Relaxed structures: Fd-3m ZnFe2O4(100) on Fd-3m Si(100)

2 cells of ZnFe2O4(100) on 5 of Si(100), with [010] along [01-3]; the film is strained by +2.5% and +1.7% in the plane and −3.7% along its normal. The learned potential PET-MAD placed the film on the substrate, for up to three pairs of terminations. DFT then relaxed up to 6 Å on each side of the interface, with the rest of the substrate held and the rest of the film rigid, and the same atoms of each slab alone.

The interface (44 Fe, 10 H, 88 O, 85 Si and 22 Zn atoms), relaxed in r2SCAN+rVV10:
249
Lattice="3.8403 7.6806 0 -7.6806 3.8403 0 0 0 60.48" pbc="T T F"
H -1.917 1.659 6.963
H -5.758 5.5 6.963
H -1.917 5.5 6.963
H 1.923 5.5 6.963
H -1.917 9.34 6.963
H -5.766 3.691 8.113
H -1.926 3.691 8.113
H -5.766 7.531 8.113
H -1.926 7.531 8.113
H 1.915 7.531 8.113
Si -1.92 2.223 8.337
Si -5.761 6.063 8.337
Si -1.92 6.063 8.337
Si 1.92 6.063 8.337
Si -1.92 9.904 8.337
Si -0.001 1.895 9.628
Si -3.842 5.736 9.628
Si -0.001 5.736 9.628
Si -3.842 9.576 9.628
Si -0.001 9.576 9.628
Si -3.84 3.818 10.984
Si 0 3.818 10.984
Si -3.84 7.658 10.984
Si 0 7.658 10.984
Si -3.84 11.498 10.984
Si -5.761 3.842 12.34
Si -1.921 3.842 12.34
Si 1.92 3.842 12.34
Si -1.921 7.683 12.34
Si 1.92 7.683 12.34
Si -1.92 1.92 13.695
Si -5.76 5.76 13.695
Si -1.92 5.76 13.695
Si 1.92 5.76 13.695
Si -1.92 9.601 13.695
Si -3.84 1.92 15.053
Si 0 1.92 15.053
Si -3.84 5.76 15.053
Si 0 5.76 15.053
Si -3.84 9.601 15.053
Si 0 0 16.41
Si -3.84 3.84 16.41
Si 0 3.84 16.41
Si -3.84 7.681 16.41
Si 0 7.681 16.41
Si -5.76 3.84 17.768
Si -1.92 3.84 17.768
Si 1.92 3.84 17.768
Si -1.92 7.681 17.768
Si 1.92 7.681 17.768
Si -1.92 1.92 19.126
Si -5.76 5.76 19.126
Si -1.92 5.76 19.126
Si 1.92 5.76 19.126
Si -1.92 9.601 19.126
Si -3.84 1.92 20.484
Si 0 1.92 20.484
Si -3.84 5.76 20.484
Si 0 5.76 20.484
Si -3.84 9.601 20.484
Si 0 0 21.841
Si -3.84 3.84 21.841
Si 0 3.84 21.841
Si -3.84 7.681 21.841
Si 0 7.681 21.841
Si -5.76 3.84 23.199
Si -1.92 3.84 23.199
Si 1.92 3.84 23.199
Si -1.92 7.681 23.199
Si 1.92 7.681 23.199
Si -1.92 1.92 24.557
Si -5.76 5.76 24.557
Si -1.92 5.76 24.557
Si 1.92 5.76 24.557
Si -1.92 9.601 24.557
Si 0.016 5.722 25.926
Si -3.84 5.82 25.858
Si 0.009 9.475 25.895
Si -3.856 9.659 25.92
Si -0.017 1.877 25.986
Si -3.848 3.816 27.017
Si -3.796 7.741 27.228
Si 0.011 3.826 27.32
Si 0.023 7.574 27.369
Si 3.755 7.642 27.442
Si -5.64 3.723 28.491
Si -2.056 3.947 28.463
Si -5.673 7.614 28.599
Si -1.94 7.669 28.687
Si 1.831 7.595 28.948
Si -2.593 2.112 29.811
Si -5.173 5.613 29.751
Si -2.733 5.795 29.898
Si -1.176 9.559 29.903
Si 1.979 5.453 30.233
O 0.779 4.727 31.147
O -6.103 5.271 31.092
O -4.311 9.501 31.091
O -1.998 2.833 31.18
Fe -6.599 3.309 31.276
Fe -1.149 4.64 31.306
Zn 1.075 2.875 32.318
Zn -1.012 9.005 32.294
Fe -2.376 3.28 33.118
O -3.976 4.364 33.125
O -1.415 5.232 33.112
Fe -4.322 9.11 33.096
O -3.366 11.049 33.091
Fe -3.185 6.093 33.179
O -4.942 7.22 33.158
O -2.466 8.087 33.161
O 0.712 9.027 33.207
O -0.503 2.281 33.259
O 1.788 6.338 33.288
Fe 2.522 8.062 33.357
Zn -5.585 3.89 34.18
Zn 0.15 5.795 34.193
O -4.138 8.944 35.149
Fe -0.366 2.445 35.213
O -2.232 3.167 35.198
O 0.676 4.165 35.203
O -6.152 5.45 35.217
O -3.273 6.365 35.161
Fe -5.128 7.19 35.207
O -0.436 7.354 35.237
Fe -2.279 8.154 35.16
Fe 0.591 9.134 35.209
O -1.274 9.928 35.187
O 2.482 8.299 35.259
Zn -2.753 4.774 36.234
Zn 3.016 6.663 36.253
O -0.162 2.484 37.217
O -6.882 3.444 37.22
O -4.4 4.224 37.221
Fe 0.6 4.314 37.217
Fe -6.121 5.275 37.22
O -1.121 5.364 37.22
O 1.361 6.144 37.221
O -5.359 7.104 37.218
Fe -0.36 7.195 37.22
O -2.082 8.245 37.217
O 0.401 9.024 37.218
Fe -1.32 10.075 37.217
Zn -1.801 1.915 38.227
Zn -3.721 7.675 38.227
O -2.372 3.553 39.235
Fe -4.201 4.313 39.236
O 0.508 4.511 39.233
O -6.029 5.078 39.233
Fe -1.319 5.274 39.234
O -3.148 6.037 39.236
Fe 1.559 6.234 39.236
O -0.269 6.998 39.233
O 2.612 7.957 39.236
O -4.292 9.313 39.235
O -1.412 10.271 39.233
Fe -3.239 11.035 39.234
Zn 1.08 2.874 40.243
Zn -0.84 8.635 40.243
O -4.002 4.404 41.247
O -1.519 5.184 41.249
Fe -3.24 6.234 41.248
O 1.758 6.325 41.247
Fe 2.52 8.155 41.248
O -3.439 10.944 41.249
O -3.041 1.524 41.251
O -0.56 2.304 41.252
Fe -2.28 3.355 41.251
O -4.962 7.285 41.251
O -2.48 8.065 41.252
Fe -4.2 9.115 41.251
Zn -5.641 3.835 42.258
Zn 0.119 5.755 42.258
Fe -0.361 2.393 43.267
O -2.189 3.158 43.264
O 0.692 4.116 43.266
O -6.212 5.473 43.266
O -3.332 6.431 43.263
Fe -5.159 7.195 43.265
O -0.452 7.393 43.266
Fe -2.281 8.154 43.267
O 2.429 8.351 43.263
O -4.109 8.918 43.264
Fe 0.601 9.115 43.265
O -1.228 9.877 43.266
Zn -2.76 4.795 44.274
Zn 3 6.715 44.274
O -0.162 2.484 45.278
O -6.882 3.444 45.282
O -4.4 4.224 45.283
Fe 0.6 4.314 45.279
Fe -6.121 5.275 45.282
O -1.121 5.364 45.282
O 1.361 6.144 45.283
O -5.359 7.104 45.28
Fe -0.36 7.195 45.282
O -2.082 8.245 45.278
O 0.401 9.024 45.28
Fe -1.32 10.075 45.279
Zn -1.801 1.915 46.288
Zn -3.721 7.675 46.288
O -2.372 3.553 47.297
Fe -4.201 4.313 47.297
O 0.508 4.511 47.294
O -6.029 5.078 47.294
Fe -1.319 5.274 47.295
O -3.148 6.037 47.297
Fe 1.559 6.234 47.297
O -0.269 6.998 47.294
O 2.612 7.957 47.297
O -4.292 9.313 47.297
O -1.412 10.271 47.294
Fe -3.239 11.035 47.295
Zn 1.017 2.852 48.268
Zn -0.903 8.613 48.268
O -4.018 4.4 49.247
O 1.742 6.321 49.247
O -4.973 7.224 49.184
O 0.788 9.144 49.184
Fe -2.262 3.346 49.269
O -1.503 5.215 49.255
Fe -3.209 6.242 49.275
Fe 2.551 8.162 49.275
Fe -4.182 9.106 49.269
O -3.423 10.976 49.255
O -0.555 2.321 49.379
O -2.475 8.081 49.379
Zn -5.687 3.952 50.247
Zn 0.074 5.872 50.247
Fe -5.27 7.127 51.054
Fe 0.49 9.047 51.054
O -2.343 3.097 51.198
O 0.701 4.229 51.21
O -4.264 8.857 51.198
O -1.219 9.989 51.21
O -6.238 5.525 51.292
O -3.381 6.354 51.306
O -0.477 7.446 51.292
O 2.379 8.274 51.306
Fe -0.393 2.364 51.467
Fe -2.313 8.124 51.467
Zn -3.295 4.572 52.142
Zn 2.466 6.493 52.142
Fe 0.509 4.458 53.128
Fe -1.411 10.218 53.128
O -0.45 2.999 53.251
O -2.37 8.759 53.251
O -4.268 3.887 53.577
O 1.493 5.807 53.577

The strained slab of Fd-3m ZnFe2O4(100) alone (44 Fe, 88 O and 22 Zn atoms), relaxed in r2SCAN+rVV10:
154
Lattice="3.8403 7.6806 0 -7.6806 3.8403 0 0 0 35.84" pbc="T T F"
O -6.447 4.974 6.59
O -0.687 6.894 6.59
O -1.856 3.634 6.8
O -3.777 9.394 6.801
Fe -1.012 5.221 6.968
Fe -2.932 10.981 6.967
Zn -6.469 6.136 8.027
Zn -0.708 8.056 8.027
Fe -2.345 3.224 8.55
Fe -4.265 8.984 8.55
O -3.962 4.305 8.826
O -1.42 5.247 8.847
O 1.799 6.226 8.826
O -4.996 7.094 8.805
O 0.765 9.014 8.805
O -3.34 11.007 8.847
O -0.542 2.175 8.896
O -2.462 7.935 8.896
Fe -3.218 6.024 9.045
Fe 2.543 7.944 9.045
Zn -5.541 3.824 9.899
Zn 0.219 5.745 9.899
Fe -0.389 2.397 10.847
O -2.237 3.118 10.805
Fe -2.31 8.157 10.847
O -4.157 8.878 10.806
O 0.656 4.113 10.878
O -6.173 5.409 10.876
O -3.311 6.304 10.929
Fe -5.159 7.191 10.865
O -0.413 7.329 10.876
O 2.45 8.225 10.929
Fe 0.602 9.111 10.865
O -1.264 9.873 10.878
Zn -2.747 4.678 11.915
Zn 3.014 6.599 11.915
O -0.173 2.437 12.88
O -4.411 4.177 12.885
Fe 0.589 4.267 12.881
Fe -6.132 5.228 12.884
O -1.132 5.317 12.884
O 1.349 6.097 12.885
O -5.37 7.057 12.882
Fe -0.371 7.148 12.884
O -2.094 8.197 12.88
O 0.39 8.977 12.882
Fe -1.331 10.028 12.881
O -3.053 11.078 12.884
Zn -1.812 1.867 13.891
Zn -3.732 7.628 13.891
O -2.383 3.506 14.899
Fe -4.212 4.266 14.899
O 0.497 4.463 14.896
O -6.04 5.031 14.897
Fe -1.33 5.227 14.898
O -3.159 5.989 14.899
Fe 1.548 6.186 14.899
O -0.28 6.951 14.897
O 2.601 7.91 14.899
O -4.303 9.266 14.899
O -1.423 10.224 14.896
Fe -3.25 10.988 14.898
Zn 1.069 2.827 15.907
Zn -0.852 8.588 15.907
O -0.571 2.257 16.916
Fe -2.291 3.308 16.915
O -4.014 4.357 16.911
O -1.53 5.137 16.913
Fe -3.251 6.187 16.912
O 1.747 6.277 16.911
O -4.973 7.237 16.915
O -2.491 8.017 16.916
Fe 2.509 8.107 16.912
Fe -4.212 9.068 16.915
O 0.788 9.158 16.915
O -3.45 10.897 16.913
Zn -5.652 3.788 17.921
Zn 0.108 5.708 17.921
Fe -0.372 2.346 18.93
O -2.2 3.111 18.927
O 0.681 4.069 18.93
O -6.223 5.426 18.93
O -3.343 6.383 18.927
Fe -5.17 7.147 18.928
O -0.463 7.346 18.93
Fe -2.292 8.107 18.93
O 2.417 8.304 18.927
O -4.12 8.871 18.927
Fe 0.59 9.068 18.928
O -1.239 9.83 18.93
Zn -2.772 4.747 19.938
Zn 2.989 6.668 19.938
O -0.173 2.437 20.942
O -4.411 4.177 20.946
Fe 0.589 4.267 20.942
Fe -6.132 5.228 20.945
O -1.132 5.317 20.945
O 1.349 6.097 20.946
O -5.37 7.057 20.943
Fe -0.371 7.148 20.945
O -2.094 8.197 20.942
O 0.39 8.977 20.943
Fe -1.331 10.028 20.942
O -3.053 11.078 20.945
Zn -1.812 1.867 21.952
Zn -3.732 7.628 21.952
O -2.383 3.506 22.96
Fe -4.212 4.266 22.961
O 0.497 4.463 22.958
O -6.04 5.031 22.958
Fe -1.33 5.227 22.959
O -3.159 5.989 22.961
Fe 1.548 6.186 22.961
O -0.28 6.951 22.958
O 2.601 7.91 22.961
O -4.303 9.266 22.96
O -1.423 10.224 22.958
Fe -3.25 10.988 22.959
Zn 1.006 2.805 23.931
Zn -0.915 8.566 23.931
O -4.984 7.176 24.847
O 0.777 9.097 24.847
Fe -2.273 3.299 24.933
O -4.029 4.353 24.911
O -1.514 5.168 24.919
Fe -3.22 6.195 24.938
O 1.731 6.273 24.911
Fe 2.54 8.115 24.938
Fe -4.194 9.059 24.933
O -3.434 10.929 24.919
O -0.566 2.274 25.043
O -2.486 8.034 25.043
Zn -5.698 3.905 25.911
Zn 0.062 5.825 25.911
Fe -5.282 7.08 26.718
Fe 0.479 9 26.718
O -2.354 3.05 26.861
O 0.69 4.182 26.874
O -4.275 8.81 26.861
O -1.23 9.942 26.874
O -6.249 5.478 26.956
O -3.393 6.307 26.97
O -0.489 7.398 26.956
O 2.368 8.227 26.97
Fe -0.404 2.316 27.131
Fe -2.324 8.077 27.131
Zn -3.306 4.525 27.805
Zn 2.455 6.445 27.805
Fe 0.498 4.411 28.791
Fe -1.422 10.171 28.791
O -0.461 2.952 28.915
O -2.382 8.712 28.915
O -4.279 3.84 29.24
O 1.482 5.76 29.24

The interface (44 Fe, 10 H, 88 O, 85 Si and 22 Zn atoms), relaxed in r2SCAN+rVV10:
249
Lattice="3.8403 7.6806 0 -7.6806 3.8403 0 0 0 60.48" pbc="T T F"
H -1.917 1.659 6.918
H -5.758 5.5 6.918
H -1.917 5.5 6.918
H 1.923 5.5 6.918
H -1.917 9.34 6.918
H -5.766 3.691 8.068
H -1.926 3.691 8.068
H -5.766 7.531 8.068
H -1.926 7.531 8.068
H 1.915 7.531 8.068
Si -1.92 2.223 8.292
Si -5.761 6.063 8.292
Si -1.92 6.063 8.292
Si 1.92 6.063 8.292
Si -1.92 9.904 8.292
Si -0.001 1.895 9.583
Si -3.842 5.736 9.583
Si -0.001 5.736 9.583
Si -3.842 9.576 9.583
Si -0.001 9.576 9.583
Si -3.84 3.818 10.939
Si 0 3.818 10.939
Si -3.84 7.658 10.939
Si 0 7.658 10.939
Si -3.84 11.498 10.939
Si -5.761 3.842 12.295
Si -1.921 3.842 12.295
Si 1.92 3.842 12.295
Si -1.921 7.683 12.295
Si 1.92 7.683 12.295
Si -1.92 1.92 13.65
Si -5.76 5.76 13.65
Si -1.92 5.76 13.65
Si 1.92 5.76 13.65
Si -1.92 9.601 13.65
Si -3.84 1.92 15.008
Si 0 1.92 15.008
Si -3.84 5.76 15.008
Si 0 5.76 15.008
Si -3.84 9.601 15.008
Si 0 0 16.365
Si -3.84 3.84 16.365
Si 0 3.84 16.365
Si -3.84 7.681 16.365
Si 0 7.681 16.365
Si -5.76 3.84 17.723
Si -1.92 3.84 17.723
Si 1.92 3.84 17.723
Si -1.92 7.681 17.723
Si 1.92 7.681 17.723
Si -1.92 1.92 19.081
Si -5.76 5.76 19.081
Si -1.92 5.76 19.081
Si 1.92 5.76 19.081
Si -1.92 9.601 19.081
Si -3.84 1.92 20.439
Si 0 1.92 20.439
Si -3.84 5.76 20.439
Si 0 5.76 20.439
Si -3.84 9.601 20.439
Si 0 0 21.796
Si -3.84 3.84 21.796
Si 0 3.84 21.796
Si -3.84 7.681 21.796
Si 0 7.681 21.796
Si -5.76 3.84 23.154
Si -1.92 3.84 23.154
Si 1.92 3.84 23.154
Si -1.92 7.681 23.154
Si 1.92 7.681 23.154
Si -1.92 1.92 24.512
Si -5.76 5.76 24.512
Si -1.92 5.76 24.512
Si 1.92 5.76 24.512
Si -1.92 9.601 24.512
Si -3.833 1.999 25.817
Si 0.022 1.892 25.87
Si -0.007 5.702 25.867
Si -3.844 5.809 25.892
Si -3.862 9.553 25.907
Si -0.049 7.725 27.043
Si -3.817 3.89 27.228
Si -3.821 11.491 27.231
Si -0.004 3.767 27.282
Si -3.846 7.668 27.367
Si 1.827 7.811 28.408
Si -5.723 3.654 28.57
Si -1.807 7.724 28.586
Si -1.939 3.812 28.677
Si 1.878 3.796 28.751
Si -1.053 5.781 29.682
Si 1.341 5.936 29.686
Si -2.739 1.921 29.905
Si -5.888 5.524 29.914
Si -1.378 9.518 30.099
O 0.558 1.284 30.956
O -4.608 5.435 30.956
O 1.729 6.591 31.188
Fe -1.183 0.633 31.349
O -1.273 5.966 31.329
Fe -3.096 6.224 31.671
Zn -5.692 4.713 32.545
Zn 0.215 6.595 32.505
Fe -2.172 9.128 32.922
O -1.343 1.252 33.117
O -3.246 7.214 33.21
O -3.946 9.759 33.225
Fe -3.022 2.286 33.337
O -4.974 3.111 33.252
O -2.11 3.932 33.284
O 0.855 4.99 33.33
O -0.379 8.252 33.255
Fe -0.311 3.348 33.425
O -6.121 6.367 33.378
Fe -4.961 8.16 33.485
Zn -2.703 5.523 34.369
Zn 3.073 7.43 34.361
O -3.297 2.196 35.278
Fe -5.116 3.142 35.337
O -6.85 4.204 35.319
O -4.311 5.05 35.34
Fe 0.627 5.089 35.335
O -1.115 6.138 35.309
O 1.442 7.02 35.34
Fe -0.345 8.005 35.299
O -2.022 9.039 35.316
O -0.129 3.215 35.419
Fe -6.075 6.086 35.354
O -5.191 7.972 35.375
Zn -1.75 2.704 36.412
Zn -3.581 8.499 36.397
O -1.212 1.06 37.354
O -5.147 3.407 37.352
Fe -7.02 4.153 37.351
O -2.267 4.367 37.355
Fe -4.14 5.113 37.354
O 0.614 5.327 37.352
O -6.013 5.861 37.35
Fe -1.26 6.074 37.351
O -3.133 6.821 37.354
Fe 1.62 7.033 37.354
O -0.253 7.782 37.35
O -4.188 10.128 37.355
Zn 1.14 3.674 38.361
Zn -0.78 9.434 38.361
Fe -1.259 1.272 39.368
O -2.966 2.279 39.369
O -0.513 3.148 39.369
O -7.232 4.109 39.366
Fe -2.22 4.155 39.37
O -3.928 5.159 39.367
O -1.472 6.029 39.366
Fe -3.179 7.033 39.368
O 1.832 7.079 39.367
O -4.886 8.039 39.369
O -2.433 8.908 39.369
Fe -4.14 9.915 39.37
Zn -5.58 4.634 40.377
Zn 0.18 6.554 40.377
O -1.306 1.487 41.383
Fe -3.18 2.233 41.382
O -5.053 2.98 41.385
Fe -0.3 3.193 41.385
O -2.173 3.941 41.381
O 0.708 4.901 41.385
O -6.108 6.287 41.386
O -3.227 7.247 41.383
Fe -5.1 7.994 41.382
O -0.347 8.207 41.386
Fe -2.22 8.954 41.385
O -4.093 9.702 41.381
Zn -2.7 5.594 42.392
Zn 3.06 7.514 42.392
O -3.392 2.189 43.397
Fe -5.099 3.192 43.399
O -0.088 3.238 43.398
O -6.806 4.199 43.4
O -4.354 5.068 43.4
Fe 0.661 5.113 43.399
Fe -6.06 6.075 43.4
O -1.046 6.119 43.4
O 1.407 6.988 43.4
O -5.312 7.949 43.397
Fe -0.299 7.995 43.4
O -2.008 8.999 43.398
Zn -1.74 2.714 44.408
Zn -3.66 8.474 44.408
O -1.212 1.06 45.416
O -5.147 3.407 45.414
Fe -7.02 4.153 45.413
O -2.267 4.367 45.416
Fe -4.14 5.113 45.415
O 0.614 5.327 45.414
O -6.013 5.861 45.412
Fe -1.26 6.074 45.413
O -3.133 6.821 45.416
Fe 1.62 7.033 45.415
O -0.253 7.782 45.412
O -4.188 10.128 45.416
Zn 1.14 3.674 46.422
Zn -0.78 9.434 46.422
Fe -1.259 1.272 47.429
O -2.966 2.279 47.431
O -0.513 3.148 47.431
O -7.232 4.109 47.428
Fe -2.22 4.155 47.431
O -3.928 5.159 47.428
O -1.472 6.029 47.428
Fe -3.179 7.033 47.429
O 1.832 7.079 47.428
O -4.886 8.039 47.431
O -2.433 8.908 47.431
Fe -4.14 9.915 47.431
Zn -5.577 4.628 48.361
Zn 0.183 6.548 48.361
O -1.319 1.45 49.391
Fe -3.175 2.245 49.419
O -5.054 3.012 49.39
Fe -0.293 3.183 49.407
O -2.162 3.977 49.393
O 0.707 4.932 49.39
O -6.105 6.247 49.384
O -3.24 7.21 49.391
Fe -5.096 8.006 49.419
O -0.344 8.167 49.384
Fe -2.213 8.944 49.407
O -4.082 9.738 49.393
Zn -2.776 5.574 50.392
Zn 2.985 7.494 50.392
Fe -5.134 3.216 51.322
Fe 0.627 5.136 51.322
Fe -6 6.037 51.308
Fe -0.24 7.958 51.308
O -3.383 2.178 51.394
O -0.037 3.247 51.354
O -4.396 4.986 51.428
O 1.364 6.906 51.428
O -5.303 7.938 51.394
O -1.957 9.007 51.354
O -6.865 4.238 51.548
O -1.105 6.158 51.548
Zn -1.705 2.724 52.549
Zn -3.625 8.485 52.549
Fe -2.235 5.71 53.222
Fe 3.525 7.63 53.222
O -1.421 1.195 53.546
O -3.341 6.955 53.546
O -1.535 4.215 53.651
O -3.455 9.975 53.651

The strained slab of Fd-3m ZnFe2O4(100) alone (44 Fe, 88 O and 22 Zn atoms), relaxed in r2SCAN+rVV10:
154
Lattice="3.8403 7.6806 0 -7.6806 3.8403 0 0 0 35.84" pbc="T T F"
O -1.213 6.068 6.616
O -6.971 4.175 6.663
O -4.13 5.262 6.651
O 1.606 7.171 6.674
Fe -2.689 5.739 7.413
Fe 3.064 7.634 7.407
Zn -5.557 4.744 7.728
Zn 0.166 6.648 7.727
O -1.335 1.444 8.655
O -2.217 4.118 8.699
O -3.263 7.209 8.665
O -4.142 9.886 8.683
O -4.998 3.104 8.812
O 0.748 5.019 8.816
O -6.161 6.363 8.828
O -0.406 8.279 8.827
Fe -3.119 2.347 8.881
Fe -0.359 3.309 8.861
Fe -5.04 8.105 8.882
Fe -2.278 9.08 8.861
Zn -2.744 5.665 10.015
Zn 3.014 7.597 10.011
O -3.319 2.252 10.826
Fe -5.136 3.245 10.808
O -0.194 3.304 10.841
Fe 0.628 5.169 10.811
Fe -6.098 6.14 10.812
O -5.242 8.017 10.827
Fe -0.341 8.06 10.81
O -2.114 9.066 10.846
O -6.882 4.276 10.866
O -4.351 5.138 10.881
O -1.12 6.196 10.867
O 1.41 7.057 10.879
Zn -1.761 2.779 11.94
Zn -3.68 8.539 11.94
O -1.239 1.124 12.881
O -5.173 3.47 12.879
Fe -7.047 4.217 12.878
O -2.294 4.431 12.882
Fe -4.167 5.177 12.881
O 0.587 5.39 12.879
O -6.04 5.925 12.877
Fe -1.286 6.137 12.878
O -3.159 6.884 12.881
Fe 1.593 7.097 12.881
O -0.28 7.845 12.877
O -4.214 10.191 12.882
Zn 1.113 3.737 13.887
Zn -0.807 9.498 13.887
Fe -1.286 1.336 14.895
O -2.993 2.342 14.896
O -0.54 3.211 14.896
O -7.259 4.173 14.893
Fe -2.246 4.218 14.896
O -3.955 5.222 14.894
O -1.498 6.093 14.893
Fe -3.206 7.096 14.895
O 1.806 7.142 14.894
O -4.913 8.102 14.896
O -2.46 8.972 14.896
Fe -4.167 9.979 14.896
Zn -5.607 4.697 15.904
Zn 0.153 6.617 15.904
O -1.333 1.55 16.91
Fe -3.207 2.297 16.909
O -5.08 3.044 16.912
Fe -0.327 3.257 16.911
O -2.2 4.005 16.908
O 0.681 4.964 16.912
O -6.135 6.351 16.913
O -3.253 7.311 16.91
Fe -5.127 8.057 16.909
O -0.374 8.271 16.913
Fe -2.247 9.017 16.911
O -4.12 9.765 16.908
Zn -2.727 5.657 17.918
Zn 3.033 7.577 17.918
O -3.418 2.252 18.924
Fe -5.126 3.256 18.925
O -0.114 3.302 18.924
O -6.833 4.262 18.927
O -4.38 5.131 18.927
Fe 0.634 5.176 18.925
Fe -6.087 6.138 18.927
O -1.073 6.182 18.927
O 1.38 7.051 18.927
O -5.339 8.013 18.924
Fe -0.326 8.059 18.927
O -2.035 9.062 18.924
Zn -1.767 2.777 19.935
Zn -3.687 8.537 19.935
O -1.239 1.124 20.942
O -5.173 3.47 20.94
Fe -7.047 4.217 20.939
O -2.294 4.431 20.943
Fe -4.167 5.177 20.942
O 0.587 5.39 20.94
O -6.04 5.925 20.939
Fe -1.286 6.137 20.939
O -3.159 6.884 20.942
Fe 1.593 7.097 20.942
O -0.28 7.845 20.939
O -4.214 10.191 20.943
Zn 1.113 3.737 21.949
Zn -0.807 9.498 21.949
Fe -1.286 1.336 22.956
O -2.993 2.342 22.957
O -0.54 3.211 22.957
O -7.259 4.173 22.954
Fe -2.246 4.218 22.958
O -3.955 5.222 22.955
O -1.498 6.093 22.954
Fe -3.206 7.096 22.956
O 1.806 7.142 22.955
O -4.913 8.102 22.957
O -2.46 8.972 22.957
Fe -4.167 9.979 22.958
Zn -5.604 4.691 23.887
Zn 0.156 6.611 23.887
O -1.346 1.513 24.918
Fe -3.202 2.309 24.946
O -5.081 3.075 24.917
Fe -0.32 3.247 24.934
O -2.189 4.04 24.92
O 0.68 4.995 24.917
O -6.131 6.31 24.911
O -3.266 7.274 24.918
Fe -5.122 8.069 24.946
O -0.371 8.23 24.911
Fe -2.24 9.007 24.934
O -4.109 9.801 24.92
Zn -2.803 5.637 25.919
Zn 2.958 7.558 25.919
Fe -5.161 3.279 26.849
Fe 0.6 5.199 26.849
Fe -6.027 6.101 26.834
Fe -0.267 8.021 26.834
O -3.41 2.241 26.921
O -0.064 3.31 26.881
O -5.33 8.002 26.921
O -1.984 9.071 26.881
O -4.423 5.05 26.955
O 1.338 6.97 26.955
O -6.892 4.301 27.074
O -1.132 6.221 27.074
Zn -1.732 2.788 28.076
Zn -3.652 8.548 28.076
Fe -2.262 5.773 28.749
Fe 3.498 7.693 28.749
O -1.447 1.258 29.072
O -3.368 7.018 29.072
O -1.562 4.278 29.178
O -3.482 10.038 29.178
